Relaxed structures: Im-3m Li(100) on Pbam Y4C5(100)

11 cells of Li(100) on 3 of Y4C5(100), with [01-3] along [001]; the film is strained by +1.0% and −2.2% in the plane and +1.1% along its normal. The learned potential PET-MAD placed the film on the substrate, for up to three pairs of terminations. DFT then relaxed up to 6 Å on each side of the interface, with the rest of the substrate held and the rest of the film rigid, and the same atoms of each slab alone.

The interface (C60Li77Y48), relaxed in r2SCAN+rVV10:
185
Lattice="-10.9839 0 0 -3.6613 -11.9391 0 0 0 38.4" pbc="T T F"
Y -12.81 -6.39 7.047
Y -9.149 -6.39 7.047
Y -5.487 -6.39 7.047
C -12.81 -8.729 7.633
C -9.149 -8.729 7.633
C -5.487 -8.729 7.633
Y -10.975 -3.541 8.015
Y -7.314 -3.541 8.015
Y -3.652 -3.541 8.015
C -12.813 -9.821 8.283
C -9.152 -9.821 8.283
C -5.49 -9.821 8.283
C -10.981 -5.926 8.547
C -7.319 -5.926 8.547
C -3.658 -5.926 8.547
Y -10.982 -8.327 9.313
Y -7.32 -8.327 9.313
Y -3.659 -8.327 9.313
C -9.144 -3.204 9.541
C -5.483 -3.204 9.541
C -1.821 -3.204 9.541
C -9.156 -1.878 9.452
C -5.495 -1.878 9.452
C -1.833 -1.878 9.452
Y -12.817 -11.454 10.226
Y -9.156 -11.454 10.226
Y -5.494 -11.454 10.226
Y -9.148 -5.458 10.265
Y -5.487 -5.458 10.265
Y -1.826 -5.458 10.265
C -12.812 -9.113 10.99
C -9.151 -9.113 10.99
C -5.49 -9.113 10.99
C -12.817 -7.81 11.22
C -9.156 -7.81 11.22
C -5.494 -7.81 11.22
Y -10.982 -2.334 11.206
Y -7.321 -2.334 11.206
Y -3.66 -2.334 11.206
C -10.985 -11.923 11.887
C -7.324 -11.923 11.887
C -3.663 -11.923 11.887
C -9.153 -4.109 12.539
C -5.492 -4.109 12.539
C -1.831 -4.109 12.539
Y -10.984 -9.599 12.601
Y -7.323 -9.599 12.601
Y -3.661 -9.599 12.601
C -9.153 -2.809 12.808
C -5.492 -2.809 12.808
C -1.831 -2.809 12.808
Y -9.153 -0.508 13.502
Y -5.492 -0.508 13.502
Y -1.831 -0.508 13.502
Y -12.815 -6.478 13.572
Y -9.153 -6.478 13.572
Y -5.492 -6.478 13.572
C -12.815 -8.778 14.266
C -9.153 -8.778 14.266
C -5.492 -8.778 14.266
Y -10.993 -3.618 14.479
Y -7.318 -3.618 14.469
Y -3.66 -3.618 14.479
C -12.817 -10.058 14.588
C -9.149 -10.06 14.582
C -5.493 -10.044 14.645
C -10.989 -5.94 15.139
C -7.324 -5.941 15.127
C -3.658 -5.947 15.135
Y -10.983 -8.295 15.91
Y -7.335 -8.288 15.925
Y -3.65 -8.286 15.924
C -9.159 -1.781 15.928
C -5.474 -1.79 15.935
C -1.826 -1.796 15.941
C -9.159 -3.106 16.046
C -5.485 -3.115 16.057
C -1.833 -3.123 16.076
Y -9.14 -5.426 16.694
Y -5.497 -5.444 16.733
Y -1.855 -5.433 16.732
Y -12.812 -11.415 16.893
Y -9.131 -11.415 16.902
Y -5.486 -11.427 16.907
C -12.789 -9.095 17.623
C -9.163 -9.089 17.622
C -5.497 -9.1 17.633
C -5.492 -7.771 17.719
Y -7.321 -2.358 17.741
C -12.743 -7.761 17.813
C -9.212 -7.751 17.809
Y -10.985 -2.374 17.77
Y -3.646 -2.362 17.769
C -14.637 -11.93 18.56
C -7.311 -11.933 18.578
C -7.302 -0.017 18.561
Li -10.966 -6.644 18.86
C -9.109 -4.118 18.874
C -5.515 -4.12 18.905
C -1.847 -4.158 18.975
Y -10.971 -9.636 19.147
Y -3.649 -9.551 19.146
Y -7.337 -9.545 19.168
Li -8.473 -6.25 19.396
Li -5.451 -6.353 19.469
Li -2.402 -6.37 19.547
C -9.149 -2.941 19.456
C -5.506 -2.935 19.456
C -1.824 -2.987 19.576
Y -9.126 -0.591 20.065
Y -5.458 -0.605 20.096
Y -1.791 -0.586 20.076
Li -10.875 -4.09 20.297
Li -3.772 -3.953 20.336
Li -7.351 -3.774 20.443
Li -10.015 -7.747 21.522
Li -7.019 -7.243 21.749
Li -12.905 -8.8 21.786
Li -5.348 -9.553 22.009
Li -1.899 -3.163 22.1
Li -4.127 -7.08 22.161
Li -8.249 -9.722 22.449
Li -12.167 -6.16 22.42
Li -11.054 -10.592 22.573
Li -9.728 -2.508 22.648
Li -8.96 -5.409 22.718
Li -5.633 -4.543 22.65
Li -14.353 -11.246 22.763
Li -6.667 -1.58 22.991
Li -3.284 -0.246 22.97
Li -4.216 -2.563 24.328
Li -10.128 -7.919 24.391
Li -3.333 -5.582 24.433
Li -0.998 -1.39 24.371
Li -13.431 -8.868 24.498
Li -6.696 -6.881 24.466
Li -11.115 -4.522 24.493
Li -5.733 -10.009 24.622
Li -7.716 -3.644 24.612
Li -8.736 -0.335 24.566
Li -9.109 -11.256 24.66
Li -3.56 -11.151 26.282
Li -11.216 -10.066 26.282
Li -7.887 -8.98 26.282
Li -4.559 -7.895 26.282
Li -12.214 -6.809 26.282
Li -8.886 -5.724 26.282
Li -5.558 -4.639 26.282
Li -2.229 -3.553 26.282
Li -9.885 -2.468 26.282
Li -6.556 -1.383 26.282
Li -3.228 -0.297 26.282
Li -9.054 -11.147 27.985
Li -5.726 -10.062 27.985
Li -13.381 -8.976 27.985
Li -10.053 -7.891 27.985
Li -6.724 -6.806 27.985
Li -3.396 -5.72 27.985
Li -11.052 -4.635 27.985
Li -7.723 -3.55 27.985
Li -4.395 -2.464 27.985
Li -1.066 -1.379 27.985
Li -8.722 -0.293 27.985
Li -3.562 -11.141 29.685
Li -11.217 -10.055 29.685
Li -7.889 -8.97 29.685
Li -4.561 -7.884 29.685
Li -12.216 -6.799 29.685
Li -8.888 -5.714 29.685
Li -5.559 -4.628 29.685
Li -2.231 -3.543 29.685
Li -9.886 -2.458 29.685
Li -6.558 -1.372 29.685
Li -3.229 -0.287 29.685
Li -9.056 -11.138 31.551
Li -5.728 -10.053 31.551
Li -13.383 -8.968 31.551
Li -10.055 -7.882 31.551
Li -6.727 -6.797 31.551
Li -3.398 -5.712 31.551
Li -11.053 -4.626 31.551
Li -7.725 -3.541 31.551
Li -4.397 -2.455 31.551
Li -1.068 -1.37 31.551
Li -8.724 -0.285 31.551

The strained slab of Im-3m Li(100) alone (Li77), relaxed in r2SCAN+rVV10:
77
Lattice="-10.9839 0 0 -3.6613 -11.9391 0 0 0 24" pbc="T T F"
Li -9.091 -11.129 6.749
Li -5.754 -10.052 6.741
Li -13.417 -8.943 6.738
Li -10.076 -7.86 6.745
Li -6.742 -6.785 6.746
Li -7.756 -3.526 6.742
Li -8.762 -0.265 6.74
Li -3.421 -5.676 6.766
Li -11.082 -4.612 6.771
Li -4.429 -2.436 6.769
Li -1.105 -1.371 6.755
Li -3.588 -11.126 8.6
Li -11.251 -10.04 8.604
Li -7.918 -8.959 8.605
Li -4.59 -7.872 8.607
Li -12.246 -6.799 8.612
Li -8.902 -5.703 8.61
Li -5.6 -4.612 8.617
Li -2.252 -3.52 8.633
Li -9.902 -2.446 8.614
Li -6.602 -1.357 8.611
Li -3.26 -0.272 8.61
Li -9.08 -11.135 10.304
Li -5.752 -10.051 10.305
Li -13.415 -8.971 10.307
Li -10.079 -7.881 10.306
Li -6.755 -6.802 10.311
Li -3.425 -5.712 10.303
Li -11.072 -4.63 10.302
Li -7.752 -3.545 10.317
Li -4.428 -2.448 10.305
Li -1.09 -1.369 10.297
Li -8.753 -0.275 10.312
Li -3.589 -11.144 11.993
Li -11.245 -10.058 11.993
Li -7.916 -8.973 11.993
Li -4.588 -7.888 11.993
Li -12.243 -6.802 11.993
Li -8.915 -5.717 11.993
Li -5.586 -4.631 11.993
Li -2.258 -3.546 11.993
Li -9.913 -2.461 11.993
Li -6.585 -1.375 11.993
Li -3.256 -0.29 11.993
Li -9.083 -11.14 13.695
Li -5.755 -10.055 13.695
Li -13.41 -8.969 13.695
Li -10.082 -7.884 13.695
Li -6.753 -6.798 13.695
Li -3.425 -5.713 13.695
Li -11.08 -4.628 13.695
Li -7.752 -3.542 13.695
Li -4.423 -2.457 13.695
Li -1.095 -1.371 13.695
Li -8.75 -0.286 13.695
Li -3.591 -11.133 15.395
Li -11.246 -10.048 15.395
Li -7.918 -8.963 15.395
Li -4.589 -7.877 15.395
Li -12.245 -6.792 15.395
Li -8.916 -5.706 15.395
Li -5.588 -4.621 15.395
Li -2.26 -3.536 15.395
Li -9.915 -2.45 15.395
Li -6.587 -1.365 15.395
Li -3.258 -0.28 15.395
Li -9.085 -11.131 17.262
Li -5.757 -10.046 17.262
Li -13.412 -8.961 17.262
Li -10.084 -7.875 17.262
Li -6.755 -6.79 17.262
Li -3.427 -5.704 17.262
Li -11.082 -4.619 17.262
Li -7.754 -3.534 17.262
Li -4.425 -2.448 17.262
Li -1.097 -1.363 17.262
Li -8.752 -0.278 17.262
